Relaxed crystal structures

K3SrNb2Mo2O12 (Fdd2), relaxed in r2SCAN:
{"group": "Fdd2", "cell": {"a": 11.238, "b": 15.869, "c": 11.242}, "sites": [["K", "16b", 0.25, 0.0005, 0], ["Sr", "8a", 0, 0, 0.251], ["K", "8a", 0, 0, 0.7501], ["Mo", "16b", -0.0002, 0.123, -0.0005], ["Nb", "16b", 0.0016, 0.3736, 0.0013], ["O", "8a", 0, 0, 0.0017], ["O", "8a", 0, 0, 0.4933], ["O", "16b", -0.0046, 0.2483, 0.0004], ["O", "16b", 0.3768, 0.3763, 0.1262], ["O", "16b", 0.3724, 0.3741, 0.6219], ["O", "16b", 0.6246, 0.3766, 0.1245], ["O", "16b", 0.3751, 0.3755, 0.8746]]}

KSrRhNbO6 (Fdd2), relaxed in r2SCAN:
{"group": "Fdd2", "cell": {"a": 11.199, "b": 15.793, "c": 11.229}, "sites": [["K", "16b", 0.0043, 0.2506, 0.2512], ["Sr", "8a", 0, 0, 0.2503], ["Sr", "8a", 0, 0, 0.7544], ["Rh", "16b", 0.0011, 0.3768, 0.5], ["Nb", "16b", 0.0001, 0.1271, 0.5007], ["O", "8a", 0, 0, 0.0314], ["O", "8a", 0, 0, 0.5152], ["O", "16b", 0.0024, 0.2504, 0.4903], ["O", "16b", 0.1206, 0.3874, 0.3721], ["O", "16b", 0.122, 0.1184, 0.3763], ["O", "16b", 0.1237, 0.3805, 0.8748], ["O", "16b", 0.1247, 0.3681, 0.1223]]}

K5Sr3Nb4Mo4O24 (C2), relaxed in r2SCAN:
{"group": "C2", "cell": {"a": 11.28, "b": 11.278, "c": 9.731, "beta": 125.45}, "sites": [["K", "4c", 0.2496, 0, 0.0001], ["K", "4c", 0.2507, 0.7499, 0.5013], ["K", "2a", 0, 0.249, 0], ["Sr", "2a", 0, 0.7504, 0], ["Sr", "2b", 0, 0.5004, 0.5], ["Sr", "2b", 0, -0.0007, 0.5], ["Mo", "4c", 0.1222, 0.0005, 0.245], ["Mo", "4c", 0.6224, 0.7495, 0.7454], ["Nb", "4c", 0.3742, -0.0009, 0.7478], ["Nb", "4c", 0.8719, 0.7496, 0.246], ["O", "2a", 0, -0.0018, 0], ["O", "2b", 0, 0.2505, 0.5], ["O", "2a", 0, 0.5066, 0], ["O", "2b", 0, 0.7512, 0.5], ["O", "4c", 0.2481, -0.0001, 0.4965], ["O", "4c", 0.7539, 0.7491, 0.9983], ["O", "4c", 0.7487, 0.8731, 0.7502], ["O", "4c", 0.0023, 0.1255, 0.7468], ["O", "4c", 0.7461, 0.3778, 0.7455], ["O", "4c", -0.0025, 0.625, 0.7466], ["O", "4c", 0.001, 0.8742, 0.7508], ["O", "4c", 0.7449, 0.1239, 0.7462], ["O", "4c", 0.4995, 0.8774, 0.7452], ["O", "4c", 0.7487, 0.625, 0.7466]]}

K5Sr3Nb4Mo4O24 (C2), relaxed in PBEsol:
{"group": "C2", "cell": {"a": 11.203, "b": 11.205, "c": 9.696, "beta": 125.34}, "sites": [["K", "4c", 0.2496, 0, 0.0001], ["K", "4c", 0.251, 0.7499, 0.5016], ["K", "2a", 0, 0.2491, 0], ["Sr", "2a", 0, 0.7506, 0], ["Sr", "2b", 0, 0.4996, 0.5], ["Sr", "2b", 0, 0, 0.5], ["Mo", "4c", 0.1229, 0.0004, 0.2464], ["Mo", "4c", 0.6234, 0.7497, 0.7471], ["Nb", "4c", 0.3743, -0.0007, 0.7482], ["Nb", "4c", 0.8726, 0.7497, 0.2468], ["O", "2a", 0, -0.0024, 0], ["O", "2b", 0, 0.2502, 0.5], ["O", "2a", 0, 0.5064, 0], ["O", "2b", 0, 0.7506, 0.5], ["O", "4c", 0.2479, -0.0003, 0.4961], ["O", "4c", 0.7525, 0.7493, 0.996], ["O", "4c", 0.7501, 0.8748, 0.7495], ["O", "4c", 0.0001, 0.1236, 0.7471], ["O", "4c", 0.7458, 0.3774, 0.7462], ["O", "4c", -0.0014, 0.6253, 0.7475], ["O", "4c", -0.0001, 0.8752, 0.7516], ["O", "4c", 0.7478, 0.1225, 0.7478], ["O", "4c", 0.5004, 0.8763, 0.7454], ["O", "4c", 0.7478, 0.6257, 0.7463]]}

K3Na2Sr3Nb4Mo4O24 (C2), relaxed in r2SCAN:
{"group": "C2", "cell": {"a": 11.23, "b": 11.25, "c": 9.696, "beta": 125.42}, "sites": [["Na", "4c", 0.2508, 0.0004, -0.0004], ["K", "4c", 0.251, 0.7497, 0.5014], ["K", "2a", 0, 0.2491, 0], ["Sr", "2a", 0, 0.7501, 0], ["Sr", "2b", 0, 0.4994, 0.5], ["Sr", "2b", 0, -0.0001, 0.5], ["Mo", "4c", 0.1211, 0.0005, 0.2434], ["Mo", "4c", 0.6234, 0.7496, 0.7469], ["Nb", "4c", 0.3748, -0.0011, 0.7488], ["Nb", "4c", 0.8713, 0.7494, 0.2448], ["O", "2a", 0, -0.0008, 0], ["O", "2b", 0, 0.2511, 0.5], ["O", "2a", 0, 0.5077, 0], ["O", "2b", 0, 0.752, 0.5], ["O", "4c", 0.2488, -0.0013, 0.4979], ["O", "4c", 0.7528, 0.7473, 0.9966], ["O", "4c", 0.7526, 0.8762, 0.7528], ["O", "4c", -0.0003, 0.1214, 0.7476], ["O", "4c", 0.7475, 0.3771, 0.7505], ["O", "4c", -0.0004, 0.6255, 0.7489], ["O", "4c", 0.0032, 0.8753, 0.7553], ["O", "4c", 0.7466, 0.1221, 0.7486], ["O", "4c", 0.5021, 0.8788, 0.749], ["O", "4c", 0.7486, 0.6233, 0.7478]]}

K3Na2Sr3Nb4Mo4O24 (P4/mmm), relaxed in r2SCAN:
{"group": "P4/mmm", "cell": {"a": 3.973, "c": 31.712}, "sites": [["K", "1a", 0, 0, 0], ["K", "2g", 0, 0, 0.1265], ["Na", "2g", 0, 0, 0.2464], ["Sr", "2g", 0, 0, 0.3729], ["Sr", "1b", 0, 0, 0.5], ["Nb", "2h", 0.5, 0.5, 0.0632], ["Nb", "2h", 0.5, 0.5, 0.1895], ["Mo", "2h", 0.5, 0.5, 0.3125], ["Mo", "2h", 0.5, 0.5, 0.4371], ["O", "1c", 0.5, 0.5, 0], ["O", "2h", 0.5, 0.5, 0.1271], ["O", "2h", 0.5, 0.5, 0.2529], ["O", "2h", 0.5, 0.5, 0.3753], ["O", "1d", 0.5, 0.5, 0.5], ["O", "4i", 0, 0.5, 0.0635], ["O", "4i", 0, 0.5, 0.1916], ["O", "4i", 0, 0.5, 0.3152], ["O", "4i", 0, 0.5, 0.4377]]}

K3Na2Sr3Nb4Mo4O24 (P-43m), relaxed in r2SCAN:
{"group": "P-43m", "cell": {"a": 7.932}, "sites": [["K", "3c", 0, 0.5, 0.5], ["Na", "1a", 0, 0, 0], ["Na", "1b", 0.5, 0.5, 0.5], ["Sr", "3d", 0.5, 0, 0], ["Nb", "4e", 0.2515, 0.2515, 0.2515], ["Mo", "4e", 0.7501, 0.7501, 0.7501], ["O", "12i", 0.2472, 0.2472, 0.5018], ["O", "12i", 0.2483, 0.2483, 0.9988]]}
